Relaxed point defects in HfGe2O6 (C2/c)

Each is one defect in a periodic cell, named by the atoms that it adds and removes. Nearby atoms may have rearranged, and its site needn't be the most stable one. Unless it was free, the lattice is the bulk crystal's, which may come from another functional.

One interstitial Ge atom (Ge17Hf8O48, charge +2), loosely relaxed in r2SCAN:
73
Lattice="-10.1874 0 0.0137 -1.8772 9.2965 5.3284 1.8772 9.2965 -5.3284" pbc="T T T"
O -4.648 9.323 -4.903
O -7.445 8.683 -4.55
O -2.389 7.194 -4.013
Ge -5.795 8.439 -3.899
Ge -1.808 8.847 -3.894
Hf -8.78 10.285 -3.934
O -0.109 11.515 -3.919
O -0.119 8.864 -3.25
O -2.768 9.862 -2.81
O -0.364 13.955 -2.604
O -5.647 8.999 -2.247
O -3.174 5.226 -2.068
O -3.178 14.451 -2.069
O -8.333 9.893 -1.909
Ge -1.496 5.407 -1.502
O -8.274 7.089 -1.514
Ge -1.504 14.692 -1.522
Hf -4.54 3.592 -1.442
Hf -4.71 13.056 -1.376
Ge -7.682 14.746 -1.397
Ge -7.582 5.504 -1.295
O -0.996 7.055 -1.266
Hf 0.42 8.408 -1.267
Ge -6.662 10.032 -1.256
O -6.033 11.666 -1.299
Ge -2.588 10.216 -1.109
O -1.011 16.304 -1.119
O -5.916 5.191 -0.803
O -3.013 11.934 -0.845
O -6.016 14.561 -0.736
O -0.925 9.907 -0.541
O -8.658 4.465 -0.388
O -8.758 13.809 -0.351
O -3.697 9.25 -0.158
O -1.263 4.542 -0.003
O -1.418 13.939 0.146
O -6.597 9.55 0.428
O -4.085 4.076 0.559
O -4.264 13.492 0.647
O -9.268 8.703 0.76
Ge -2.646 12.866 0.986
O -9.149 2.221 1.247
Ge -2.409 3.875 1.155
Hf -5.481 5.581 1.227
O -7.029 6.798 1.161
Ge -8.584 3.865 1.263
O -3.973 6.818 1.257
O -9.211 11.575 1.313
Ge -8.574 13.185 1.271
Hf -5.571 15.043 1.322
Ge -7.592 8.444 1.373
Ge -3.52 8.498 1.416
O -7.256 16.041 1.448
Hf -10.61 10.235 1.503
Ge -1.037 15.353 1.556
O -2.022 11.413 1.659
O -6.912 4.059 1.915
O -6.938 13.368 1.923
O -1.856 8.694 2.057
O -9.623 4.838 2.295
O -9.669 14.21 2.309
O -2.325 14.094 2.459
O -4.646 9.201 2.558
O -7.519 8.817 3.081
O -10.141 9.84 3.477
O -4.792 11.806 3.712
O -10.091 7.096 3.94
Ge -4.434 10.128 4.026
O -7.811 11.543 4.046
Hf -11.597 8.326 4.073
Ge -8.443 9.913 4.104
O -2.805 9.838 4.702
O -5.647 9.564 5.17

One interstitial Ge atom (Ge17Hf8O48, charge +3, atomic moments summing to 0.8 μB), loosely relaxed in r2SCAN:
73
Lattice="-10.1874 0 0.0137 -1.8772 9.2965 5.3284 1.8772 9.2965 -5.3284" pbc="T T T"
O -7.547 8.291 -4.412
Ge -1.668 8.472 -4
O -7.336 11.409 -4.017
Hf 1.284 10.238 -3.89
O -5.041 6.972 -3.833
Ge -5.806 8.515 -3.836
O -0.21 11.45 -3.797
O -0.023 8.624 -3.315
O -2.903 9.093 -2.913
O -0.348 4.778 -2.558
O -5.62 9.411 -2.368
O -0.423 13.89 -2.435
O -3.141 5.223 -2.043
O -3.26 14.351 -1.964
O -8.407 9.83 -1.903
Ge -1.6 14.986 -1.728
O -8.251 6.986 -1.468
O -2.997 2.484 -1.418
Hf -4.496 3.723 -1.352
Ge -1.489 5.368 -1.351
Ge -7.63 14.86 -1.43
Ge -7.665 5.362 -1.291
Hf 0.433 8.24 -1.283
Ge -2.787 9.741 -1.281
Ge -6.78 10.193 -1.262
O -3.455 11.356 -1.322
Hf -4.675 12.853 -1.305
O -6.02 2.478 -1.192
O -6.395 11.89 -1.188
O -1.078 7.03 -1.083
O -0.63 16.334 -0.96
O -5.988 5.218 -0.687
O -1.06 9.757 -0.747
O -6.044 14.542 -0.701
O -8.708 4.375 -0.295
O -3.632 8.647 -0.166
O -8.803 14.402 -0.051
O -7.425 0.097 -0.044
O -1.307 4.472 0.14
O -1.438 14.305 0.103
O -6.514 9.505 0.323
O -4.138 13.378 0.636
O -4.096 4.175 0.655
O -9.237 8.744 0.688
Ge -10.286 15.559 0.707
O -9.07 11.596 0.868
O -3.911 16.091 1.036
Hf -0.447 10.369 1.124
Ge -2.466 13.298 1.227
Ge -2.451 3.845 1.311
Ge -7.572 8.549 1.342
O -1.869 11.678 1.26
Ge -8.492 13.161 1.273
Hf -5.484 14.96 1.277
Ge -8.654 3.766 1.353
Hf -5.633 5.521 1.366
O -6.986 6.9 1.385
Ge -3.419 8.406 1.556
O -6.878 13.375 1.932
O -6.976 4.03 1.976
O -3.916 6.712 1.965
O -1.767 8.818 2.091
O -9.63 14.065 2.33
O -9.736 4.676 2.418
O -4.542 9.387 2.475
O -7.445 9.122 3.005
O -10.111 10.179 3.118
O -9.972 7.218 3.687
Ge -8.492 10.183 3.908
Hf -11.209 8.681 4.05
Ge -4.393 10.113 4.058
O -2.72 9.859 4.714
O -5.555 9.366 5.157

O in place of one Hf atom (Ge16Hf7O49, charge +2), loosely relaxed in r2SCAN:
72
Lattice="-10.1874 0 0.0137 -1.8772 9.2965 5.3284 1.8772 9.2965 -5.3284" pbc="T T T"
O -4.661 9.389 -4.994
O -7.359 8.532 -4.57
Ge -1.64 8.406 -4.023
O 1.409 11.111 -4
O -5.163 6.782 -3.87
Ge -5.716 8.438 -3.943
O 0.306 11.758 -3.662
O -0.001 8.535 -3.396
O -2.721 9.319 -2.966
O -0.496 4.362 -2.416
O -5.579 9.124 -2.334
O -0.457 13.984 -2.328
O -3.209 5.168 -1.962
O -3.264 14.489 -1.992
O -8.37 9.98 -1.86
Ge -1.515 5.41 -1.455
O -8.055 7.191 -1.469
Hf -9.63 8.411 -1.462
O -3.149 11.647 -1.47
Ge -7.593 5.52 -1.367
O -0.947 7.046 -1.357
Ge -2.589 9.994 -1.352
O -6.177 11.741 -1.403
Hf -4.627 12.922 -1.36
O -3.132 2.374 -1.35
Hf -4.621 3.619 -1.302
Ge -6.684 10.07 -1.347
Ge -1.647 14.792 -1.272
O -6.156 2.409 -1.178
Ge -7.721 14.721 -1.201
O -1.174 16.457 -1.156
O -5.973 5.21 -0.664
O -0.92 9.807 -0.718
O -6.03 14.481 -0.688
O -8.787 4.723 -0.31
O -3.64 9.08 -0.281
O -8.75 13.684 -0.239
O -1.298 4.815 0.214
O -6.53 9.532 0.324
O -1.463 13.991 0.263
O -4.095 4.048 0.739
O -9.259 8.672 0.67
O -4.203 13.25 0.656
O -9.528 2.452 1.013
O -4.038 16.035 1.229
Ge -8.685 4.22 1.335
Ge -2.458 4.246 1.342
Hf -5.558 5.65 1.334
O -3.964 6.78 1.279
Ge -7.6 8.558 1.326
Hf -0.476 10.137 1.337
O -2.004 11.384 1.326
Ge -2.533 13.039 1.279
Hf -5.56 14.816 1.339
O -7.041 6.898 1.385
Ge -3.489 8.469 1.355
O -9.169 11.425 1.365
Ge -8.613 13.072 1.4
O -7.032 4.095 1.928
O -1.841 8.639 2.018
O -6.939 13.272 2.018
O -4.623 9.36 2.361
O -9.667 14.052 2.409
O -9.825 4.855 2.452
O -7.487 9.154 2.971
O -10.227 9.825 3.409
Ge -8.562 10.042 4.039
Ge -4.471 10.01 3.992
O -10.155 7.069 4.053
Hf -1.503 8.411 4.157
O -2.785 9.969 4.518
O -5.556 9.094 5.029

O in place of one Hf atom (Ge16Hf7O49, charge -2), loosely relaxed in r2SCAN:
72
Lattice="-10.1874 0 0.0137 -1.8772 9.2965 5.3284 1.8772 9.2965 -5.3284" pbc="T T T"
O -4.672 9.384 -5.022
O -7.413 8.622 -4.587
Ge -5.802 8.534 -3.952
Ge -1.588 8.496 -4.02
O -5.196 6.882 -3.786
O -7.495 11.616 -3.72
O 0.255 11.624 -3.715
O 0.016 8.502 -3.374
O -2.689 9.426 -2.985
O -0.498 4.651 -2.43
O -5.614 9.333 -2.398
O -0.494 13.915 -2.398
O -3.254 5.214 -1.959
O -3.248 14.493 -1.972
O -8.436 9.937 -1.674
Hf 0.516 8.41 -1.467
Ge -1.587 5.535 -1.36
O -8.224 7.03 -1.394
O -3.179 11.661 -1.392
Hf -4.613 3.602 -1.348
Ge -7.681 5.388 -1.325
Ge -2.6 10.002 -1.341
Ge -6.765 10.109 -1.303
Hf -4.646 12.941 -1.279
Ge -1.596 14.758 -1.314
Ge -7.675 14.866 -1.276
O -6.143 2.393 -1.228
O -1.128 7.184 -1.177
O -6.179 11.767 -1.152
O -1.102 16.409 -1.183
O -6.015 5.169 -0.671
O -0.938 9.88 -0.693
O -6.009 14.563 -0.661
O -8.727 4.426 -0.274
O -3.654 9.078 -0.287
O -8.728 13.879 -0.26
O -1.388 4.783 0.219
O -1.441 13.961 0.235
O -6.483 9.359 0.281
O -4.114 3.957 0.693
O -9.29 8.648 0.741
O -4.189 13.337 0.723
O -0.394 2.188 0.787
O -3.966 6.707 1.187
O -9.16 11.47 1.212
O -4.101 16.152 1.202
Ge -2.426 3.94 1.326
Hf -5.551 5.572 1.33
Ge -3.477 8.394 1.323
Ge -7.608 8.5 1.313
Hf -0.482 10.181 1.329
Ge -8.619 13.118 1.316
Ge -8.669 3.979 1.409
O -7.018 6.84 1.429
Ge -2.518 13.134 1.353
Hf -5.594 14.936 1.36
O -1.98 11.484 1.463
O -1.825 8.624 1.935
O -6.979 4.028 2.007
O -6.963 13.33 1.977
O -4.71 9.125 2.347
O -9.658 5.033 2.38
O -9.696 13.976 2.411
O -7.48 9.155 2.941
O -10.224 9.9 3.378
O -5.058 11.634 3.739
Ge -4.465 9.979 3.877
O -10.064 7.209 3.972
Ge -8.56 10.021 4.017
Hf -1.493 8.456 4.157
O -2.781 9.955 4.232
O -5.538 9.229 5.056

O in place of one Hf atom (Ge16Hf7O49, charge -4), loosely relaxed in r2SCAN:
72
Lattice="-10.1874 0 0.0137 -1.8772 9.2965 5.3284 1.8772 9.2965 -5.3284" pbc="T T T"
O -4.528 9.374 -5.147
O -7.233 8.544 -4.669
Ge -1.54 8.424 -4.089
Ge -5.643 8.638 -3.974
O -5.04 6.991 -3.752
O -6.916 11.251 -3.589
O -0.432 11.321 -3.626
O 0.006 8.324 -3.324
O -2.725 9.126 -2.982
O -1.602 11.587 -2.631
O -0.436 4.647 -2.46
O -5.533 9.348 -2.383
O -3.175 5.213 -1.951
O -3.174 14.565 -1.984
O -8.438 9.831 -1.793
Ge -6.802 10.416 -1.704
Ge -2.451 10.143 -1.557
Hf -9.645 8.324 -1.412
Ge -7.668 14.788 -1.375
Ge -1.507 14.787 -1.364
Hf -4.593 3.672 -1.339
Ge -7.725 5.255 -1.253
O -8.265 6.894 -1.327
O -3.449 11.584 -1.268
Hf -4.649 13.057 -1.271
O -6.167 2.5 -1.228
Ge -1.51 5.357 -1.238
O -6.304 12.048 -1.17
O -1.051 16.438 -1.12
O -0.991 6.963 -0.916
O -6.023 5.212 -0.669
O -0.88 9.801 -0.703
O -6.013 14.669 -0.653
O -3.443 9.103 -0.426
O -8.667 4.193 -0.202
O -8.733 13.958 -0.228
O -6.492 9.717 0.038
O -1.44 4.254 0.137
O -1.395 13.882 0.137
O -4.173 4.098 0.65
O -9.185 8.715 0.722
O -4.159 13.362 0.746
O -3.988 16.067 1.031
Ge -7.44 8.776 1.141
O -3.927 6.825 1.168
Ge -3.395 8.505 1.193
O -9.112 11.485 1.172
Hf -5.528 5.701 1.316
Hf -10.619 10.173 1.286
Ge -8.589 13.132 1.312
Ge -2.474 13.141 1.318
Ge -2.577 3.759 1.404
O -6.845 7.116 1.352
O -1.918 11.496 1.439
Hf -5.539 14.97 1.368
Ge -8.537 3.636 1.485
O -1.776 8.683 1.939
O -6.891 4.187 2.028
O -6.94 13.382 1.974
O -4.565 9.328 2.243
O -9.614 4.736 2.37
O -9.688 13.922 2.436
O -2.268 4.832 2.763
O -7.35 9.411 2.799
O -10.151 9.897 3.337
O -10.103 7.108 3.752
O -5.089 11.634 3.796
Ge -4.376 10.019 3.865
Ge -8.487 10.106 3.934
Hf -11.604 8.453 4.135
O -2.712 9.984 4.337
O -5.432 9.138 4.97

O in place of one Hf atom (Ge16Hf7O49, charge -6), loosely relaxed in r2SCAN:
72
Lattice="-10.1874 0 0.0137 -1.8772 9.2965 5.3284 1.8772 9.2965 -5.3284" pbc="T T T"
O -4.525 9.27 -5.212
O -7.255 8.561 -4.787
Ge -1.589 8.488 -4.063
Ge -5.679 8.556 -4.054
O -5.146 6.877 -3.898
O -0.007 8.342 -3.358
O -6.626 11.154 -3.445
O -1.399 11.168 -3.303
O -2.777 9.084 -2.898
O -5.515 9.095 -2.403
O -0.612 4.641 -2.295
O -0.501 13.709 -2.285
O -3.306 5.275 -1.915
O -3.181 14.76 -1.895
O -8.323 9.703 -1.793
Ge -2.284 10.407 -1.793
Ge -6.666 10.263 -1.671
Hf -9.662 8.311 -1.438
O -3.072 11.948 -1.428
Hf -4.664 13.065 -1.392
Ge -1.513 14.749 -1.307
Ge -7.678 14.777 -1.327
O -6.142 2.445 -1.198
Hf -4.618 3.698 -1.198
O -8.485 6.702 -1.211
Ge -7.898 5.066 -1.081
Ge -1.678 5.508 -1.138
O -1.151 7.148 -1.01
O -6.109 11.812 -0.996
O -0.781 9.964 -0.829
O -6.162 5.124 -0.595
O -6.027 14.591 -0.641
O -3.369 9.608 -0.408
O -8.876 3.934 -0.146
O -8.753 14.056 -0.104
O -6.407 9.39 0.003
O -1.693 4.736 0.404
O -1.458 14.236 0.381
O -4.162 4.087 0.737
O -9.225 8.728 0.695
O -4.169 13.375 0.762
O -4.077 7.02 0.996
Ge -3.466 8.67 1.041
Ge -7.483 8.65 1.139
O -9.075 11.499 1.11
O -4.077 16.126 1.085
Hf -0.456 10.245 1.177
O -0.914 2.58 1.385
Ge -9.462 3.235 1.415
Hf -5.565 5.651 1.391
Ge -8.614 13.148 1.402
Ge -2.512 13.263 1.406
Hf -5.555 14.919 1.368
Ge -2.511 3.447 1.529
O -7.002 6.993 1.463
O -1.813 11.662 1.451
O -1.813 8.764 1.821
O -6.787 4.233 2.072
O -6.972 13.368 2.058
O -4.552 9.494 2.205
O -9.56 4.662 2.472
O -9.775 13.775 2.571
O -7.343 9.43 2.735
O -10.131 9.91 3.254
O -10.034 7.11 3.687
Ge -8.478 10.074 3.898
Ge -4.359 10.061 3.865
O -5.044 11.69 3.947
O -2.79 7.082 4.022
Hf -11.578 8.451 3.987
O -2.68 9.969 4.278
O -5.388 9.087 4.932

O in place of one Hf atom (Ge16Hf7O49, charge -1, atomic moments summing to 0.9 μB), loosely relaxed in r2SCAN:
72
Lattice="-10.1874 0 0.0137 -1.8772 9.2965 5.3284 1.8772 9.2965 -5.3284" pbc="T T T"
O -4.668 9.403 -4.991
O -7.382 8.58 -4.605
Ge -1.604 8.498 -3.987
O -7.571 11.561 -4.001
Ge -5.777 8.52 -3.931
O 0.301 11.69 -3.891
O -5.194 6.863 -3.812
O 0.012 8.578 -3.375
O -2.721 9.407 -2.954
O -0.511 4.64 -2.422
O -5.625 9.279 -2.361
O -0.507 13.844 -2.376
O -3.262 5.235 -1.976
O -3.256 14.473 -1.977
O -8.414 9.951 -1.678
Hf -9.665 8.434 -1.453
Hf -4.618 3.627 -1.359
Ge -1.597 5.579 -1.397
O -8.215 7.059 -1.388
O -3.166 11.651 -1.37
Ge -7.671 5.422 -1.343
Ge -2.597 9.991 -1.312
Ge -6.747 10.077 -1.255
Hf -4.635 12.915 -1.276
Ge -1.607 14.733 -1.306
Ge -7.686 14.764 -1.294
O -6.113 2.384 -1.23
O -1.135 7.222 -1.234
O -6.177 11.747 -1.198
O -1.094 16.383 -1.194
O -6.016 5.182 -0.67
O -0.933 9.892 -0.671
O -6.015 14.531 -0.686
O -8.729 4.432 -0.311
O -3.662 9.082 -0.255
O -8.742 13.805 -0.267
O -1.416 4.9 0.227
O -1.448 13.948 0.242
O -6.483 9.365 0.344
O -0.439 2.441 0.566
O -4.134 3.988 0.689
O -4.19 13.325 0.718
O -9.299 8.653 0.75
O -4 6.745 1.249
O -4.091 16.15 1.189
Ge -2.464 4.038 1.295
Hf -5.568 5.586 1.337
Ge -7.631 8.486 1.344
O -9.15 11.452 1.276
Ge -8.617 13.102 1.333
Hf -5.585 14.928 1.336
Ge -8.624 3.96 1.355
O -7.065 6.814 1.438
Ge -3.484 8.424 1.359
Hf -0.479 10.184 1.354
Ge -2.523 13.123 1.362
O -1.98 11.478 1.5
O -6.968 3.977 1.978
O -1.84 8.652 1.988
O -6.953 13.321 1.971
O -9.708 4.83 2.39
O -4.646 9.229 2.409
O -9.681 14.017 2.392
O -7.475 9.106 2.983
O -10.212 9.859 3.405
O -4.987 11.705 3.825
O -10.088 7.102 3.906
Ge -8.544 10.015 4.034
Ge -4.457 10.039 3.958
Hf -11.626 8.368 4.161
O -2.74 9.965 4.344
O -5.536 9.271 5.099

O in place of one Hf atom (Ge16Hf7O49, charge -3, atomic moments summing to 0.8 μB), loosely relaxed in r2SCAN:
72
Lattice="-10.1874 0 0.0137 -1.8772 9.2965 5.3284 1.8772 9.2965 -5.3284" pbc="T T T"
O -4.553 9.304 -5.133
O -7.275 8.5 -4.608
Ge -1.584 8.442 -4.052
Ge -5.666 8.577 -3.956
O -5.068 6.924 -3.77
O -0.319 11.594 -3.702
O -6.91 11.234 -3.591
O -0.02 8.443 -3.329
O -2.764 9.223 -2.978
O -1.195 11.58 -2.672
O -0.398 4.727 -2.54
O -5.566 9.289 -2.365
O -3.187 5.206 -2.01
O -3.159 14.517 -1.999
O -8.496 9.918 -1.79
Ge -6.823 10.395 -1.715
Hf -4.596 3.662 -1.357
Ge -1.515 5.482 -1.404
Hf -9.649 8.376 -1.418
Ge -2.619 9.912 -1.375
O -3.32 11.522 -1.37
Ge -7.654 14.751 -1.404
Ge -1.516 14.816 -1.361
Ge -7.728 5.274 -1.273
O -8.32 6.9 -1.319
Hf -4.581 12.988 -1.303
O -6.131 2.458 -1.181
O -6.225 11.986 -1.182
O -1.094 7.105 -1.063
O -1.106 16.469 -1.084
O -6.026 5.209 -0.678
O -0.98 9.794 -0.655
O -5.985 14.615 -0.711
O -3.625 8.942 -0.311
O -8.691 13.853 -0.281
O -8.637 4.159 -0.24
O -6.537 9.708 0.035
O -1.33 4.489 0.052
O -1.36 13.824 0.079
O -4.132 4.125 0.642
O -9.221 8.719 0.719
O -4.121 13.344 0.698
Ge -7.474 8.769 1.143
O -4.02 16.088 1.07
O -9.149 11.476 1.224
Ge -2.478 4.094 1.285
Hf -5.578 5.679 1.313
O -3.906 6.735 1.293
O -6.865 7.109 1.345
Ge -3.438 8.423 1.344
Hf -10.639 10.161 1.342
Ge -8.591 13.116 1.302
Ge -2.441 13.135 1.287
Hf -5.555 14.928 1.303
Ge -8.517 3.612 1.45
O -1.944 11.483 1.476
O -6.867 4.143 2.008
O -1.796 8.657 1.979
O -6.933 13.337 1.96
O -9.598 4.722 2.326
O -4.613 9.29 2.33
O -9.659 13.982 2.4
O -2.209 4.909 2.794
O -7.374 9.385 2.805
O -10.162 9.875 3.379
O -10.131 7.066 3.792
O -5.037 11.672 3.821
Ge -4.38 10.036 3.922
Ge -8.489 10.075 3.965
Hf -11.609 8.438 4.192
O -2.712 9.979 4.371
O -5.476 9.241 5.051

O in place of one Hf atom (Ge16Hf7O49, charge -5, atomic moments summing to 0.8 μB), loosely relaxed in r2SCAN:
72
Lattice="-10.1874 0 0.0137 -1.8772 9.2965 5.3284 1.8772 9.2965 -5.3284" pbc="T T T"
O -4.566 9.296 -5.132
O -7.293 8.516 -4.681
Ge -5.697 8.522 -3.995
Ge -1.575 8.497 -4.036
O -5.144 6.848 -3.905
O -1.172 11.425 -3.522
O 0.032 8.466 -3.397
O -6.671 11.134 -3.427
O -2.767 9.257 -2.96
O -0.399 13.916 -2.383
O -0.569 4.628 -2.33
O -5.58 9.065 -2.34
O -3.29 5.268 -1.993
O -3.167 14.63 -1.894
O -8.409 9.811 -1.761
Ge -6.722 10.274 -1.658
O -3.079 11.725 -1.478
O -3.097 2.47 -1.385
Hf -9.668 8.346 -1.448
Ge -2.539 10.07 -1.423
Hf -4.608 12.984 -1.403
Ge -7.654 14.746 -1.373
Hf -4.604 3.71 -1.266
Ge -1.66 5.6 -1.296
O -1.241 7.272 -1.285
Ge -1.497 14.784 -1.332
O -6.068 2.398 -1.232
O -8.539 6.713 -1.208
O -1.018 16.451 -1.224
Ge -7.875 5.099 -1.131
O -6.084 11.79 -0.98
O -0.889 9.902 -0.745
O -5.992 14.56 -0.702
O -6.145 5.129 -0.635
O -3.598 9.248 -0.284
O -8.767 3.891 -0.213
O -8.71 13.918 -0.202
O -6.518 9.442 0.055
O -1.392 14.142 0.315
O -1.611 5.098 0.357
O -4.101 4.188 0.654
O -9.28 8.691 0.707
O -4.12 13.372 0.71
O -0.878 2.767 1.13
O -4.083 16.155 1.115
Ge -7.534 8.596 1.158
O -9.102 11.479 1.19
O -4.066 6.908 1.255
Ge -3.504 8.547 1.32
Hf -10.631 10.213 1.288
Hf -5.545 14.9 1.296
Ge -9.378 3.267 1.359
Ge -2.379 3.775 1.359
Hf -5.6 5.582 1.384
O -7.027 6.931 1.401
O -1.867 11.597 1.432
Ge -8.602 13.137 1.368
Ge -2.471 13.235 1.373
O -1.818 8.731 1.908
O -6.949 13.354 2.005
O -6.751 4.106 2.05
O -4.585 9.505 2.333
O -9.491 4.711 2.381
O -9.734 13.873 2.502
O -7.401 9.256 2.805
O -10.14 9.894 3.325
O -10.075 7.079 3.752
Ge -8.469 10.035 3.945
Ge -4.338 10.123 3.977
Hf -11.59 8.441 4.096
O -2.655 9.991 4.341
O -5.435 9.192 5.004

O in place of one Ge atom (Ge15Hf8O49, charge +2), loosely relaxed in r2SCAN:
72
Lattice="-10.1874 0 0.0137 -1.8772 9.2965 5.3284 1.8772 9.2965 -5.3284" pbc="T T T"
O -7.286 8.869 -4.735
Ge -1.664 8.647 -4.074
Hf 1.376 10.242 -4.064
O -2.228 7.001 -3.988
Ge -5.651 8.571 -4.03
O -5.262 6.899 -3.72
O 0.04 8.831 -3.44
O -2.6 9.73 -3.052
O -5.493 9.6 -2.624
O -7.78 13.288 -2.607
O -0.582 13.723 -2.277
O -0.341 4.755 -2.152
O -8.241 9.883 -2.063
O -3.238 5.287 -1.874
O -3.297 14.509 -1.874
Ge -7.911 5.289 -1.467
O -3.087 2.498 -1.393
O -8.408 6.953 -1.424
Hf -9.699 8.415 -1.36
Hf -4.674 3.626 -1.275
O -1.139 7.3 -1.284
Ge -6.594 10.042 -1.325
Ge -2.559 10.07 -1.326
Ge -7.612 14.671 -1.293
Ge -1.621 14.758 -1.297
O -6.092 2.314 -1.201
O -9.516 4.286 -1.148
Ge -1.683 5.675 -1.135
O -3.109 11.713 -1.12
Hf -4.636 12.92 -1.1
O -6.148 11.671 -0.883
O -0.881 9.956 -0.693
O -6.401 4.986 -0.555
O -5.996 14.548 -0.571
O -3.567 8.945 -0.419
O -8.735 13.81 -0.289
O -6.468 8.93 0.015
O -6.367 18.35 0.077
O -1.458 14.249 0.385
O -1.525 5.086 0.49
O -9.249 8.723 0.633
O -4.225 4.088 0.713
O -4.099 13.457 0.936
O -8.966 2.592 1.16
O -9.031 11.434 1.211
O -1.802 2.368 1.294
O -4.263 6.864 1.333
Ge -7.599 8.398 1.255
Ge -3.551 8.464 1.279
Hf -10.606 10.271 1.333
Ge -8.526 13.093 1.298
Ge -2.564 3.945 1.374
Hf -5.75 5.533 1.429
Ge -2.403 13.217 1.416
Hf -5.573 15.014 1.456
O -8.793 3.795 1.617
O -7.308 6.708 1.553
O -1.823 11.62 1.666
O -1.866 8.701 1.922
O -6.924 13.391 2.043
O -4.488 9.627 2.218
O -9.674 14.035 2.221
O -6.92 3.975 2.267
O -7.308 9.287 2.727
O -10.096 9.761 3.293
O -10.095 6.942 3.656
Hf -11.556 8.295 3.91
Ge -8.414 9.944 3.908
Ge -4.4 10.137 3.889
O -2.903 7.1 4.044
O -2.742 9.898 4.577
O -5.454 9.164 4.915

O in place of one Ge atom (Ge15Hf8O49, charge -2), loosely relaxed in r2SCAN:
72
Lattice="-10.1874 0 0.0137 -1.8772 9.2965 5.3284 1.8772 9.2965 -5.3284" pbc="T T T"
O -4.645 9.395 -5.015
O -7.5 8.428 -4.71
Ge -1.692 8.657 -3.983
Hf -8.679 10.143 -3.956
Ge -5.862 8.68 -3.924
O -6.774 10.463 -3.534
O -0.004 8.774 -3.353
O -2.715 9.592 -2.897
O -0.539 4.767 -2.429
O -0.483 13.827 -2.42
O -3.341 5.354 -2.083
O -5.707 8.645 -2.145
O -3.219 14.666 -1.865
O -8.463 9.827 -1.847
Ge -6.665 10.01 -1.487
Ge -7.708 14.649 -1.516
Hf -4.591 3.716 -1.392
Ge -1.703 5.638 -1.434
O -1.287 7.328 -1.377
Hf -4.603 12.934 -1.396
O -8.461 6.91 -1.289
Hf 0.409 8.354 -1.26
Ge -1.547 14.712 -1.321
O -1.005 16.366 -1.265
Ge -2.575 10.154 -1.241
O -2.946 11.846 -1.219
Ge -7.82 5.294 -1.131
O -5.987 11.587 -1.15
O -6.06 14.479 -0.837
O -6.112 5.106 -0.642
O -0.916 9.936 -0.609
O -8.784 13.985 -0.264
O -3.688 9.271 -0.217
O -8.99 4.332 -0.053
O -1.507 5.113 0.224
O -6.655 9.395 0.232
O -1.365 14.017 0.284
O -4.047 4.08 0.596
O -4.182 13.481 0.696
O -9.342 8.681 0.768
O -4.142 16.322 1.14
Ge -2.365 3.967 1.242
O -4.056 6.85 1.239
O -9.169 11.57 1.169
Hf -5.655 15.036 1.194
O -7.109 16.269 1.222
O -1.617 2.386 1.269
O -8.641 4.227 1.337
Ge -7.626 8.428 1.297
Ge -8.681 13.238 1.336
Ge -2.545 13.236 1.342
Hf -5.578 5.508 1.391
O -7.126 6.748 1.37
Ge -3.559 8.504 1.356
Hf -10.666 10.332 1.404
O -1.971 11.597 1.594
O -7.011 13.464 1.935
O -6.456 3.867 2.02
O -1.883 8.768 1.959
O -9.879 4.503 2.221
O -4.603 9.383 2.471
O -9.778 13.869 2.581
O -7.49 8.974 2.968
O -10.157 9.887 3.39
O -10.08 7.009 3.593
O -4.841 11.88 3.777
Hf -11.55 8.262 3.946
Ge -8.461 9.997 4.01
Ge -4.36 10.209 3.997
O -7.827 11.621 3.963
O -2.709 9.898 4.616
O -5.51 9.524 5.147

O in place of one Ge atom (Ge15Hf8O49, charge +1, atomic moments summing to 0.9 μB), loosely relaxed in r2SCAN:
72
Lattice="-10.1874 0 0.0137 -1.8772 9.2965 5.3284 1.8772 9.2965 -5.3284" pbc="T T T"
O -7.284 8.867 -4.715
Ge -1.666 8.645 -4.054
Hf 1.366 10.262 -4.053
Ge -5.646 8.565 -4.018
O -5.239 6.89 -3.749
O 0.032 8.817 -3.419
O -2.617 9.697 -3.017
O -5.49 9.566 -2.596
O -7.981 13.308 -2.647
O -0.579 13.79 -2.291
O -0.328 4.753 -2.182
O -8.245 9.878 -2.05
O -3.228 5.29 -1.909
O -3.277 14.606 -1.798
Ge -7.893 5.292 -1.459
O -3.077 2.51 -1.406
O -8.405 6.953 -1.403
Ge -7.633 14.63 -1.355
Hf -4.663 3.654 -1.283
O -1.13 7.285 -1.274
Hf -9.694 8.413 -1.349
Ge -6.592 10.06 -1.315
Ge -2.559 10.08 -1.299
Ge -1.608 14.798 -1.267
O -6.066 2.324 -1.214
O -9.504 4.285 -1.176
Ge -1.672 5.655 -1.162
Hf -4.625 12.935 -1.234
O -0.994 16.428 -1.203
O -3.067 11.731 -1.1
O -6.133 11.675 -0.887
O -0.875 9.948 -0.676
O -6.369 5 -0.578
O -6.009 14.527 -0.628
O -3.555 8.955 -0.381
O -8.741 13.824 -0.286
O -6.476 8.929 0.017
O -6.367 18.376 0.093
O -1.407 14.205 0.386
O -1.503 5.036 0.45
O -9.244 8.722 0.649
O -4.203 4.099 0.694
O -4.094 13.466 0.916
O -9.162 2.555 1.133
O -9.041 11.453 1.222
O -1.873 2.338 1.335
Ge -7.588 8.379 1.262
Ge -3.538 8.435 1.308
Hf -10.599 10.27 1.349
Ge -8.521 13.11 1.292
O -4.102 16.293 1.315
Ge -2.559 3.952 1.382
O -4.209 6.832 1.37
Ge -2.411 13.197 1.381
Hf -5.559 14.986 1.396
O -9.075 3.809 1.512
Hf -5.759 5.468 1.477
O -7.305 6.692 1.559
O -1.826 11.606 1.674
O -1.85 8.705 1.949
O -6.912 13.389 2.025
O -6.769 3.935 2.21
O -4.48 9.603 2.246
O -9.642 14.08 2.218
O -7.305 9.276 2.734
O -10.08 9.778 3.309
O -10.091 6.935 3.659
Hf -11.523 8.299 3.937
Ge -8.396 9.956 3.915
Ge -4.393 10.148 3.903
O -2.738 9.915 4.59
O -5.46 9.206 4.947
